Relaxed structures from a DFT study of Ga on Ni's site at the antiphase boundary on (112) in NiAl (Pm-3m)

They can include metastable forms and reference structures, such as a clean host or a free molecule. Learned potentials proposed many of the starting structures, and made any amorphous part.

A guest at one site (Al84GaNi83), relaxed in r2SCAN:
168
Lattice="8.1003 0 0 0 9.9208 0 -2.0251 -2.4997 24.6949" pbc="T T T"
Al 2.031 0.834 0.509
Al 6.08 0.833 0.51
Ni 2.03 3.315 0.514
Ni 6.081 3.314 0.512
Al 2.03 5.794 0.507
Al 6.081 5.794 0.508
Ni 2.03 8.274 0.511
Ni 6.08 8.274 0.511
Ni 0.005 1.661 1.677
Ni 4.055 1.656 1.68
Al 0.005 4.141 1.675
Al 4.056 4.137 1.677
Ni 0.005 6.623 1.676
Ni 4.056 6.617 1.676
Al 0.006 9.102 1.674
Al 4.055 9.098 1.678
Ni 2.032 0.005 2.847
Ni 6.08 0.004 2.848
Al 2.031 2.483 2.846
Al 6.08 2.483 2.846
Ni 2.032 4.964 2.844
Ni 6.079 4.964 2.844
Al 2.032 7.445 2.842
Al 6.08 7.445 2.842
Al 0.006 0.834 4.008
Al 4.056 0.829 4.02
Ni 0.005 3.309 4.006
Ni 4.056 3.303 4.011
Al 0.005 5.795 4
Al 4.056 5.788 4.014
Ni 0.006 8.274 4.005
Ni 4.056 8.264 4.013
Ni 2.025 1.662 5.189
Ni 6.086 1.662 5.189
Al 2.033 4.139 5.179
Al 6.078 4.139 5.179
Ni 2.031 6.62 5.177
Ni 6.08 6.621 5.177
Al 2.035 9.1 5.179
Al 6.077 9.1 5.179
Ni 0.006 0.005 6.324
Ni 0.006 4.983 6.311
Al 0.006 7.45 6.345
Ni 4.056 0.007 6.358
Al 0.006 2.483 6.362
Al 4.056 2.483 6.358
Ni 4.056 4.969 6.352
Al 4.056 7.444 6.36
Al 2.013 0.836 7.517
Al 6.098 0.836 7.517
Ni 2.023 3.322 7.513
Ni 6.089 3.322 7.513
Al 2.033 5.805 7.511
Al 6.077 5.804 7.511
Ni 2.025 8.281 7.509
Ni 6.087 8.28 7.508
Al 0.005 4.161 8.626
Al 4.056 -0.863 8.695
Al 0.005 -0.826 8.681
Ni 4.056 1.607 8.701
Al 4.056 4.11 8.687
Ni 0.005 6.629 8.705
Ni 4.055 6.595 8.734
Ni 0.006 1.691 8.798
Ni 2.011 0.061 9.813
Ni 6.1 0.06 9.814
Al 2.108 2.532 9.812
Al 6.003 2.532 9.811
Ni 2.009 5.005 9.801
Ni 6.102 5.003 9.801
Al 2.035 7.526 9.843
Al 6.076 7.524 9.842
Al 0.006 0.605 11.015
Al 4.055 0.586 10.965
Al 4.056 5.564 10.974
Al 0.005 5.784 10.968
Ni 4.057 8.026 11.13
Ni 0.005 8.132 11.094
Ni 4.056 3.064 11.158
Ga 0.005 3.253 11.251
Ni 2.036 -0.698 12.276
Ni 6.074 -0.697 12.277
Ni 2.013 4.257 12.26
Ni 6.098 4.257 12.261
Al 2.121 1.738 12.419
Al 5.99 1.738 12.418
Al 2.064 6.743 12.398
Al 6.047 6.743 12.398
Ni 0.005 2.419 13.504
Al 4.055 4.878 13.545
Ni 0.005 7.4 13.528
Al 0.005 -0.08 13.552
Al 4.055 -0.083 13.555
Ni 4.055 2.448 13.639
Al 0.005 4.93 13.573
Ni 4.055 7.394 13.599
Ni 2.027 0.817 14.674
Ni 6.084 0.817 14.673
Al 2.015 3.316 14.685
Al 6.095 3.316 14.685
Ni 2.033 5.786 14.658
Ni 6.077 5.786 14.657
Al 2.024 8.273 14.687
Al 6.086 8.273 14.687
Ni 4.055 -0.863 15.883
Ni 0.005 -0.835 15.875
Al 0.005 1.644 15.855
Al 4.055 1.621 15.882
Ni 0.005 4.122 15.882
Ni 4.055 4.1 15.875
Al 0.005 6.607 15.854
Al 4.055 6.585 15.871
Al 2.029 -0.014 17.03
Al 6.081 -0.013 17.03
Ni 2.025 2.463 17.029
Ni 6.085 2.463 17.029
Al 2.029 4.949 17.022
Al 6.081 4.95 17.022
Ni 2.028 7.426 17.033
Ni 6.082 7.427 17.032
Al 0.005 -1.664 18.2
Al 4.055 -1.674 18.205
Ni 0.005 0.817 18.197
Ni 4.055 0.806 18.203
Al 0.005 3.297 18.202
Al 4.055 3.288 18.202
Ni 0.005 5.781 18.196
Ni 4.055 5.762 18.195
Ni 2.031 -0.835 19.373
Ni 6.079 -0.834 19.373
Al 2.03 1.643 19.367
Al 6.08 1.644 19.366
Ni 2.031 4.126 19.37
Ni 6.079 4.127 19.37
Al 2.031 6.603 19.365
Al 6.079 6.603 19.365
Al 0.005 -0.01 20.535
Al 4.055 -0.013 20.538
Ni 0.005 2.471 20.531
Ni 4.055 2.467 20.535
Al 4.055 4.948 20.535
Al 0.005 4.951 20.533
Ni 0.005 7.429 20.528
Ni 4.055 7.427 20.535
Al 2.03 -1.667 21.704
Al 6.081 -1.666 21.704
Ni 2.03 0.814 21.703
Ni 6.08 0.815 21.701
Al 2.03 3.295 21.703
Al 6.081 3.295 21.702
Ni 2.031 5.776 21.702
Ni 6.079 5.776 21.7
Ni 0.006 -0.841 22.866
Ni 4.055 -0.84 22.87
Al 0.005 1.64 22.87
Al 4.055 1.64 22.871
Ni 0.005 4.121 22.865
Ni 4.055 4.119 22.867
Al 0.005 6.601 22.869
Al 4.055 6.6 22.871
Al 2.029 -0.014 24.039
Al 6.082 -0.012 24.037
Ni 2.03 2.466 24.038
Ni 6.08 2.467 24.036
Al 2.03 4.947 24.036
Al 6.081 4.948 24.035
Ni 2.03 7.427 24.038
Ni 6.081 7.429 24.037

A guest at one site (Al84GaNi83), relaxed in r2SCAN:
168
Lattice="8.1003 0 0 0 9.9208 0 -2.0251 -2.4997 24.6949" pbc="T T T"
Al 2.026 0.83 0.503
Al 6.075 0.828 0.505
Ni 2.025 3.311 0.508
Ni 6.075 3.307 0.51
Al 2.026 5.79 0.504
Al 6.075 5.788 0.505
Ni 2.025 8.271 0.506
Ni 6.075 8.267 0.506
Ni -0.001 1.646 1.672
Ni 4.052 1.646 1.672
Al 0.001 4.127 1.673
Al 4.05 4.127 1.672
Ni 0 6.606 1.672
Ni 4.051 6.607 1.672
Al 0 9.088 1.67
Al 4.051 9.088 1.67
Ni 2.025 -0.01 2.838
Ni 6.076 -0.015 2.839
Al 2.026 2.471 2.831
Al 6.076 2.464 2.843
Ni 6.076 4.946 2.843
Ni 2.026 4.955 2.845
Al 2.026 7.428 2.832
Al 6.076 7.425 2.837
Al -0.002 0.805 4.007
Al 4.054 0.804 4.007
Ni 0.002 3.279 4.002
Ni 4.049 3.279 4.002
Al -0.002 5.762 4.006
Al 4.053 5.762 4.006
Ni 0.002 8.242 3.997
Ni 4.05 8.241 3.998
Ni 2.026 1.638 5.152
Ni 6.076 1.625 5.19
Al 2.026 4.106 5.173
Al 6.076 4.106 5.168
Ni 2.026 6.585 5.161
Ni 6.076 6.59 5.175
Al 2.026 9.067 5.161
Al 6.076 9.071 5.165
Ni 0.01 -0.034 6.344
Ni 4.042 -0.034 6.344
Ni -0.002 4.92 6.342
Ni 4.053 4.92 6.342
Al 0.008 7.398 6.334
Al 4.044 7.397 6.334
Al 0.001 2.444 6.355
Al 4.051 2.444 6.355
Al 2.026 0.813 7.465
Al 6.076 0.804 7.508
Ni 2.026 3.269 7.508
Ni 6.076 3.283 7.494
Al 2.026 5.747 7.491
Al 6.076 5.749 7.504
Ni 2.026 8.245 7.486
Ni 6.076 8.217 7.463
Al -0.047 9.009 8.647
Al 4.098 9.009 8.648
Al -0.005 4.074 8.69
Al 4.057 4.075 8.69
Ni -0.006 6.561 8.705
Ni 4.057 6.561 8.704
Ni 0.023 1.591 8.753
Ni 4.029 1.591 8.752
Ni 6.076 -0.046 9.761
Al 6.076 2.503 9.831
Ni 6.076 4.943 9.802
Ni 2.026 4.964 9.795
Al 2.026 7.345 9.785
Al 6.076 7.446 9.82
Al 2.026 2.605 9.856
Ga 2.026 -0.042 9.982
Al -0.153 0.705 11.05
Al 4.204 0.705 11.049
Al -0.007 5.628 10.986
Al 4.058 5.628 10.986
Ni -0.013 3.141 11.114
Ni 4.064 3.14 11.115
Ni 0.01 8.112 11.073
Ni 4.042 8.113 11.072
Ni 2.023 -0.606 12.306
Ni 6.075 -0.585 12.289
Ni 2.025 4.35 12.277
Ni 6.075 4.381 12.285
Al 2.025 1.865 12.41
Al 2.026 6.82 12.391
Al 6.075 6.838 12.401
Al 6.075 1.927 12.463
Al -0.001 -0.01 13.578
Al 4.05 -0.011 13.578
Ni 0.009 2.504 13.601
Ni 4.041 2.504 13.601
Al 0.001 4.947 13.552
Al 4.048 4.947 13.552
Ni 0.005 7.466 13.565
Ni 4.045 7.465 13.566
Ni 2.025 0.89 14.669
Ni 6.074 0.89 14.682
Al 2.025 3.383 14.695
Al 6.075 3.39 14.71
Ni 2.025 5.852 14.653
Ni 6.075 5.851 14.658
Al 2.025 8.334 14.699
Al 6.075 8.339 14.689
Ni 0 -0.795 15.891
Ni 4.05 -0.796 15.89
Al 0.001 1.69 15.877
Al 4.048 1.69 15.877
Ni 0.002 4.171 15.886
Ni 4.047 4.171 15.887
Al 0 6.651 15.859
Al 4.049 6.651 15.859
Al 2.025 0.035 17.033
Al 6.075 0.033 17.035
Ni 2.025 2.513 17.039
Ni 6.075 2.508 17.041
Al 2.024 4.999 17.025
Al 6.075 4.998 17.026
Ni 2.025 7.47 17.032
Ni 6.075 7.469 17.028
Al 0 -1.63 18.206
Al 4.05 -1.63 18.206
Ni 0 0.852 18.205
Ni 4.05 0.851 18.204
Al 0 3.333 18.206
Al 4.049 3.333 18.206
Ni -0.001 5.812 18.194
Ni 4.05 5.811 18.193
Ni 2.025 -0.799 19.376
Ni 6.075 -0.801 19.376
Al 2.025 1.676 19.37
Al 6.075 1.675 19.371
Ni 2.025 4.159 19.371
Ni 6.075 4.16 19.371
Al 2.025 6.637 19.366
Al 6.075 6.636 19.365
Al 0 0.015 20.538
Al 4.05 0.015 20.538
Ni 0 2.495 20.534
Ni 4.05 2.495 20.535
Al 0 4.976 20.534
Al 4.05 4.976 20.534
Ni -0.001 7.454 20.534
Ni 4.05 7.454 20.534
Al 2.025 -1.647 21.702
Al 6.075 -1.647 21.703
Ni 2.025 0.834 21.704
Ni 6.075 0.834 21.704
Al 2.025 3.314 21.701
Al 6.075 3.314 21.702
Ni 2.025 5.795 21.701
Ni 6.075 5.795 21.7
Ni 0 -0.831 22.864
Ni 4.051 -0.831 22.868
Al 0 1.651 22.869
Al 4.05 1.651 22.87
Ni 0 4.131 22.863
Ni 4.051 4.13 22.865
Al 0 6.611 22.868
Al 4.05 6.611 22.869
Al 2.025 -0.01 24.035
Al 6.076 -0.01 24.035
Ni 2.025 2.468 24.033
Ni 6.076 2.469 24.034
Al 2.025 4.949 24.034
Al 6.076 4.95 24.034
Ni 2.025 7.431 24.034
Ni 6.076 7.431 24.034

A guest at one site (Al84GaNi83), relaxed in r2SCAN:
168
Lattice="8.1003 0 0 0 9.9208 0 -2.0251 -2.4997 24.6949" pbc="T T T"
Al 2.022 0.841 0.499
Al 6.071 0.841 0.498
Ni 2.021 3.321 0.501
Ni 6.071 3.322 0.5
Al 2.02 5.802 0.499
Al 6.073 5.802 0.498
Ni 2.021 8.281 0.503
Ni 6.072 8.282 0.503
Ni -0.004 1.673 1.666
Ni 4.046 1.671 1.668
Al -0.004 4.157 1.66
Al 4.047 4.153 1.666
Ni -0.004 6.641 1.676
Ni 4.046 6.634 1.67
Al -0.004 9.114 1.666
Al 4.047 9.113 1.667
Ni 2.021 0.026 2.839
Ni 6.072 0.026 2.839
Al 2.023 2.503 2.833
Al 6.07 2.503 2.832
Ni 2.019 4.982 2.838
Ni 6.074 4.982 2.838
Al 2.023 7.461 2.836
Al 6.071 7.461 2.835
Al -0.004 0.85 3.999
Al 4.046 0.855 4
Ni -0.004 3.332 3.981
Ni 4.046 3.326 4
Al -0.003 5.811 4.008
Al 4.047 5.813 3.999
Ni -0.003 8.288 3.999
Ni 4.047 8.289 3.999
Ni 2.014 1.686 5.178
Ni 6.079 1.686 5.178
Al 2.021 4.167 5.171
Al 6.072 4.166 5.171
Ni 2.025 6.641 5.178
Ni 6.069 6.641 5.178
Al 2.017 9.118 5.164
Al 6.077 9.118 5.164
Ni -0.003 0.026 6.327
Ni 4.047 0.021 6.305
Al -0.004 2.529 6.319
Al 4.047 2.525 6.344
Ni 4.046 5.01 6.326
Ni -0.004 4.995 6.35
Al -0.003 7.47 6.353
Al 4.047 7.48 6.352
Al 2.08 0.864 7.475
Al 6.013 0.864 7.475
Ni 2.039 3.369 7.512
Ni 6.054 3.369 7.513
Al 2.026 5.855 7.506
Al 6.066 5.855 7.506
Ni 2.023 8.329 7.507
Ni 6.071 8.329 7.507
Al 4.047 -0.778 8.702
Ni 4.046 1.723 8.735
Al -0.004 4.219 8.678
Al 4.046 4.205 8.674
Ni 4.047 6.685 8.738
Al -0.004 9.03 8.705
Ni -0.004 6.638 8.76
Ga -0.003 1.666 8.879
Ni 1.997 0.176 9.801
Ni 6.095 0.176 9.803
Ni 2.028 5.119 9.789
Ni 6.064 5.119 9.79
Al 2.131 2.716 9.913
Al 5.962 2.716 9.913
Al 2.037 7.609 9.86
Al 6.056 7.609 9.861
Al 4.045 0.692 10.988
Al -0.004 5.539 11.007
Al 4.046 5.66 10.99
Al -0.004 0.492 11.145
Ni -0.003 3.006 11.084
Ni -0.003 7.979 11.129
Ni 4.047 8.131 11.141
Ni 4.047 3.168 11.241
Ni 1.968 4.276 12.236
Ni 6.124 4.276 12.236
Ni 1.983 -0.692 12.262
Ni 6.11 -0.693 12.262
Al 2.013 1.776 12.388
Al 6.079 1.775 12.388
Al 1.998 6.738 12.377
Al 6.094 6.737 12.377
Al 4.046 -0.135 13.513
Al 4.046 4.82 13.503
Ni 4.046 7.331 13.542
Al -0.004 -0.096 13.631
Ni -0.005 2.422 13.562
Ni 4.046 2.364 13.591
Al -0.004 4.876 13.561
Ni -0.004 7.398 13.586
Ni 2.031 5.759 14.64
Ni 6.061 5.759 14.64
Ni 2.037 0.8 14.653
Ni 6.055 0.8 14.654
Al 2.021 3.293 14.669
Al 6.071 3.293 14.67
Al 2.03 8.248 14.678
Al 6.062 8.247 14.679
Al 4.046 6.566 15.844
Ni -0.004 -0.888 15.895
Ni 4.046 -0.876 15.859
Al -0.004 1.61 15.857
Al 4.046 1.604 15.866
Ni -0.004 4.083 15.87
Ni 4.046 4.084 15.852
Al -0.004 6.564 15.855
Al 2.024 -0.036 17.017
Al 6.068 -0.036 17.018
Ni 2.021 2.44 17.017
Ni 6.071 2.44 17.018
Al 2.023 4.925 17.008
Al 6.069 4.925 17.008
Ni 2.024 7.397 17.019
Ni 6.067 7.397 17.019
Al -0.005 -1.692 18.201
Al 4.046 -1.684 18.189
Ni -0.004 0.789 18.186
Ni 4.046 0.797 18.193
Al -0.004 3.272 18.192
Al 4.046 3.278 18.187
Ni -0.005 5.748 18.184
Ni 4.046 5.758 18.18
Ni 2.023 -0.846 19.364
Ni 6.069 -0.846 19.367
Al 2.02 1.631 19.355
Al 6.072 1.631 19.354
Ni 2.021 4.116 19.359
Ni 6.07 4.116 19.358
Al 2.021 6.59 19.355
Al 6.071 6.59 19.355
Al -0.004 -0.02 20.525
Al 4.045 -0.017 20.526
Ni -0.004 2.459 20.524
Ni 4.046 2.464 20.52
Al -0.004 4.94 20.524
Al 4.046 4.944 20.522
Ni -0.004 7.419 20.527
Ni 4.046 7.424 20.523
Al 2.021 -1.671 21.694
Al 6.071 -1.672 21.694
Ni 2.02 0.81 21.692
Ni 6.072 0.81 21.691
Al 2.021 3.291 21.69
Al 6.071 3.29 21.69
Ni 2.021 5.771 21.692
Ni 6.071 5.771 21.692
Ni -0.004 -0.843 22.857
Ni 4.047 -0.841 22.856
Al -0.004 1.638 22.86
Al 4.046 1.64 22.859
Ni -0.004 4.115 22.854
Ni 4.047 4.117 22.852
Al -0.004 6.597 22.862
Al 4.046 6.599 22.861
Al 2.021 -0.011 24.026
Al 6.071 -0.01 24.026
Ni 2.021 2.47 24.026
Ni 6.072 2.469 24.021
Al 2.022 4.949 24.027
Al 6.071 4.949 24.028
Ni 2.021 7.428 24.028
Ni 6.072 7.43 24.028

A guest at one site (Al84GaNi83), relaxed in r2SCAN:
168
Lattice="8.1003 0 0 0 9.9208 0 -2.0251 -2.4997 24.6949" pbc="T T T"
Al 2.026 0.761 0.503
Al 6.076 0.841 0.51
Ga 2.026 3.327 0.512
Ni 6.076 3.329 0.511
Al 6.076 5.815 0.503
Al 2.026 5.895 0.508
Ni 2.026 8.289 0.512
Ni 6.076 8.289 0.511
Ni 0.013 1.697 1.671
Ni 4.039 1.698 1.671
Al -0.08 4.194 1.731
Al 4.132 4.194 1.732
Ni 0 6.642 1.684
Ni 4.053 6.642 1.684
Al -0.005 9.122 1.682
Al 4.057 9.122 1.682
Ni 2.026 4.969 2.839
Ni 2.026 0.026 2.855
Ni 6.076 0.033 2.857
Al 6.076 2.506 2.858
Ni 6.076 5.027 2.902
Al 2.026 7.467 2.862
Al 6.077 7.48 2.855
Al 2.026 2.473 2.952
Al -0.001 0.856 4.03
Al 4.054 0.856 4.03
Ni -0.001 3.337 4.027
Ni 4.053 3.337 4.028
Al 0.013 5.828 4.038
Al 4.04 5.828 4.038
Ni 0.002 8.3 4.015
Ni 4.051 8.301 4.015
Ni 2.026 1.675 5.241
Ni 6.077 1.696 5.194
Al 2.026 4.172 5.201
Al 6.077 4.173 5.204
Ni 2.026 6.65 5.206
Ni 6.077 6.656 5.195
Al 2.026 9.127 5.196
Al 6.077 9.135 5.193
Ni 0.003 0.043 6.37
Ni 4.05 0.043 6.37
Al -0.002 2.515 6.378
Al 4.055 2.515 6.379
Ni 0.004 5.002 6.37
Ni 4.049 5.002 6.37
Al 0 7.479 6.371
Al 4.052 7.478 6.371
Al 6.076 0.872 7.532
Ni 2.026 3.349 7.523
Ni 6.077 3.357 7.521
Al 2.026 5.828 7.537
Al 6.076 5.834 7.531
Ni 2.026 8.306 7.519
Ni 6.077 8.317 7.512
Al 2.026 0.862 7.55
Al 0.002 -0.82 8.709
Al 4.051 -0.82 8.71
Ni 0 1.673 8.743
Ni 4.053 1.672 8.744
Al 0.002 4.141 8.711
Al 4.051 4.14 8.711
Ni 0.002 6.634 8.737
Ni 4.05 6.633 8.738
Ni 2.026 0.07 9.83
Ni 6.077 0.073 9.817
Al 2.026 2.583 9.849
Al 6.077 2.586 9.847
Ni 2.026 5.031 9.822
Ni 6.077 5.035 9.816
Al 2.026 7.543 9.847
Al 6.077 7.545 9.843
Al -0.002 0.688 10.994
Al 4.054 0.685 10.995
Al 4.053 5.646 10.992
Al 0 5.65 10.992
Ni 0.001 3.156 11.113
Ni 4.051 3.152 11.114
Ni 0.001 8.119 11.111
Ni 4.052 8.114 11.113
Ni 2.027 -0.65 12.27
Ni 6.075 -0.643 12.265
Ni 2.027 4.312 12.266
Ni 6.075 4.318 12.262
Al 2.027 1.818 12.384
Al 6.075 1.825 12.384
Al 2.027 6.779 12.384
Al 6.075 6.785 12.382
Al 0.001 -0.077 13.531
Al 4.051 -0.078 13.533
Al 0 4.884 13.527
Al 4.051 4.884 13.531
Ni 0.001 2.434 13.556
Ni 4.05 2.434 13.559
Ni 0.001 7.396 13.556
Ni 4.051 7.395 13.56
Ni 2.025 0.834 14.638
Ni 6.077 0.836 14.637
Ni 2.025 5.793 14.637
Ni 6.077 5.796 14.636
Al 2.026 3.327 14.665
Al 6.076 3.329 14.665
Al 2.026 8.286 14.669
Al 6.076 8.287 14.668
Al 0.001 1.637 15.839
Al 4.051 1.633 15.842
Al 0.001 6.597 15.841
Al 4.051 6.593 15.845
Ni 4.051 -0.851 15.86
Ni 0.001 -0.845 15.857
Ni 0.001 4.115 15.851
Ni 4.05 4.111 15.858
Al 2.026 -0.012 17.002
Al 6.076 -0.012 17.001
Ni 2.027 2.461 17.001
Ni 6.074 2.462 17
Al 2.026 4.95 17.002
Al 6.076 4.95 17.002
Ni 2.025 7.422 17.007
Ni 6.077 7.422 17.007
Al 0.001 -1.665 18.177
Al 4.051 -1.671 18.182
Ni 0.001 0.817 18.17
Ni 4.051 0.809 18.172
Al 0.001 3.3 18.164
Al 4.051 3.291 18.182
Ni 0.001 5.78 18.176
Ni 4.051 5.77 18.182
Ni 2.023 -0.831 19.349
Ni 6.078 -0.831 19.349
Al 2.029 1.645 19.339
Al 6.073 1.645 19.339
Ni 2.024 4.128 19.349
Ni 6.078 4.128 19.348
Al 2.027 6.603 19.346
Al 6.075 6.603 19.345
Al 0.001 -0.01 20.507
Al 4.051 -0.011 20.505
Ni 0.001 2.487 20.471
Ni 4.051 2.466 20.518
Al 4.051 4.949 20.516
Al 0.001 4.956 20.514
Ni 0.001 7.433 20.506
Ni 4.051 7.427 20.517
Al 2.015 -1.673 21.674
Al 6.088 -1.673 21.674
Ni 2.027 0.814 21.68
Ni 6.075 0.813 21.68
Al 2.028 3.298 21.684
Al 6.074 3.298 21.683
Ni 2.026 5.771 21.692
Ni 6.077 5.771 21.692
Ni 4.052 -0.874 22.807
Al 0.001 1.678 22.76
Al 0.001 6.605 22.85
Ni 0.002 -0.818 22.866
Al 4.051 1.647 22.853
Ni 0.001 4.125 22.854
Ni 4.051 4.119 22.852
Al 4.051 6.593 22.856
Al 2.107 -0.04 23.979
Al 5.996 -0.04 23.979
Ni 2.014 2.456 24.04
Ni 6.088 2.457 24.04
Al 2.032 4.953 24.027
Al 6.071 4.953 24.028
Ni 2.028 7.432 24.025
Ni 6.075 7.432 24.026

A guest at one site (Al84GaNi83), relaxed in r2SCAN:
168
Lattice="8.1003 0 0 0 9.9208 0 -2.0251 -2.4997 24.6949" pbc="T T T"
Al 2.016 0.838 0.515
Al 6.078 0.839 0.515
Ni 2.035 3.336 0.508
Ni 6.059 3.337 0.508
Ni 2.021 8.281 0.522
Ni 6.073 8.281 0.522
Al 1.942 5.831 0.563
Al 6.153 5.832 0.564
Ni -0.003 1.67 1.689
Ni 4.047 1.661 1.687
Al -0.003 4.143 1.692
Ni 4.047 6.605 1.673
Ni -0.003 6.662 1.732
Al -0.003 9.117 1.688
Al 4.047 9.104 1.696
Al 4.047 4.111 1.786
Ni 2.022 0.02 2.854
Ni 6.072 0.02 2.854
Al 2.02 2.492 2.861
Al 6.075 2.492 2.861
Ni 2.021 4.978 2.866
Ni 6.074 4.978 2.866
Al 2.034 7.463 2.87
Al 6.061 7.463 2.87
Al -0.003 0.844 4.03
Al 4.047 0.835 4.033
Ni -0.003 3.322 4.02
Al -0.003 5.803 4.041
Al 4.047 5.802 4.039
Ni -0.003 8.282 4.022
Ni 4.047 8.275 4.034
Ni 4.047 3.3 4.07
Ni 2.024 1.674 5.203
Ni 6.071 1.674 5.203
Al 2.019 4.153 5.201
Al 6.076 4.153 5.201
Ni 2.025 6.633 5.202
Ni 6.07 6.632 5.202
Al 2.021 9.116 5.194
Al 6.073 9.116 5.194
Ni -0.003 0.026 6.363
Ni 4.047 0.016 6.371
Al -0.003 2.498 6.373
Al 4.047 2.489 6.391
Ni -0.003 4.987 6.374
Ni 4.048 4.979 6.376
Al -0.003 7.46 6.372
Al 4.047 7.455 6.377
Al 2.021 0.85 7.535
Al 6.073 0.85 7.536
Ni 2.021 3.335 7.523
Ni 6.074 3.335 7.524
Al 2.022 5.812 7.535
Al 6.072 5.812 7.536
Ni 2.023 8.296 7.517
Ni 6.072 8.295 7.518
Al -0.003 -0.837 8.707
Al 4.047 -0.84 8.711
Ni -0.003 1.654 8.74
Ni 4.047 1.65 8.745
Al -0.003 4.122 8.712
Al 4.047 4.119 8.714
Ni -0.003 6.615 8.737
Ni 4.048 6.611 8.74
Ni 2.021 0.052 9.822
Ni 6.073 0.052 9.823
Al 2.022 2.564 9.848
Al 6.073 2.564 9.849
Ni 2.022 5.013 9.82
Ni 6.072 5.013 9.821
Al 2.022 7.525 9.844
Al 6.073 7.525 9.846
Al -0.003 0.667 10.994
Al 4.047 0.665 10.996
Al -0.003 5.629 10.992
Al 4.047 5.627 10.994
Ni -0.003 3.136 11.112
Ni 4.047 3.134 11.113
Ni -0.002 8.097 11.109
Ni 4.046 8.095 11.11
Ni 2.023 -0.665 12.268
Ni 6.071 -0.669 12.269
Ni 2.022 4.295 12.265
Ni 6.072 4.293 12.266
Al 2.023 1.802 12.384
Al 6.072 1.799 12.386
Al 2.022 6.764 12.382
Al 6.073 6.761 12.384
Al -0.004 -0.096 13.533
Al 4.048 -0.097 13.534
Al -0.004 4.865 13.53
Al 4.047 4.864 13.53
Ni -0.003 2.416 13.557
Ni 4.047 2.416 13.558
Ni -0.003 7.377 13.556
Ni 4.048 7.376 13.556
Ni 2.022 0.818 14.638
Ni 6.072 0.814 14.641
Ni 2.022 5.778 14.633
Ni 6.072 5.775 14.638
Al 2.022 3.309 14.665
Al 6.072 3.307 14.667
Al 2.022 8.269 14.668
Al 6.072 8.266 14.671
Al -0.003 1.616 15.842
Al 4.047 1.616 15.843
Al -0.003 6.578 15.842
Al 4.048 6.578 15.843
Ni -0.003 -0.867 15.86
Ni 4.047 -0.867 15.861
Ni -0.005 4.094 15.855
Ni 4.049 4.094 15.855
Al 2.022 -0.027 17.001
Al 6.072 -0.032 17.006
Ni 2.022 2.449 17.003
Ni 6.072 2.442 17.005
Al 2.022 4.94 16.988
Al 6.072 4.931 17.005
Ni 2.022 7.413 17.008
Ni 6.072 7.403 17.014
Al -0.004 -1.688 18.184
Al 4.048 -1.688 18.184
Ni -0.001 0.796 18.176
Ni 4.045 0.796 18.176
Al -0.007 3.275 18.177
Al 4.05 3.275 18.177
Ni -0.002 5.754 18.176
Ni 4.046 5.754 18.176
Ni 2.022 -0.848 19.345
Al 2.022 1.626 19.339
Al 6.072 1.625 19.337
Ni 2.022 4.127 19.309
Al 2.022 6.592 19.345
Al 6.072 6.585 19.347
Ni 6.072 -0.853 19.356
Ni 6.072 4.107 19.357
Al 0.008 -0.036 20.508
Al 4.036 -0.036 20.508
Ni -0.004 2.449 20.512
Ni 4.049 2.449 20.511
Al -0.005 4.935 20.517
Al 4.049 4.935 20.517
Ni -0.003 7.407 20.524
Ni 4.047 7.407 20.524
Ni 6.072 0.766 21.644
Al 2.022 3.316 21.593
Al 2.022 -1.678 21.682
Al 6.072 -1.689 21.689
Ni 2.022 0.82 21.706
Al 6.072 3.284 21.686
Ni 2.022 5.765 21.692
Ni 6.072 5.758 21.689
Al -0.083 1.596 22.815
Al 4.127 1.596 22.814
Ni -0.004 -0.854 22.856
Ni 4.049 -0.854 22.856
Ni 0.009 4.091 22.869
Ni 4.036 4.092 22.869
Al -0.009 6.589 22.863
Al 4.053 6.589 22.863
Al 2.022 -0.104 24.034
Al 6.072 -0.023 24.04
Ga 2.022 2.463 24.037
Ni 6.072 2.464 24.036
Al 2.022 5.03 24.039
Al 6.072 4.951 24.033
Ni 2.022 7.423 24.036
Ni 6.072 7.425 24.036
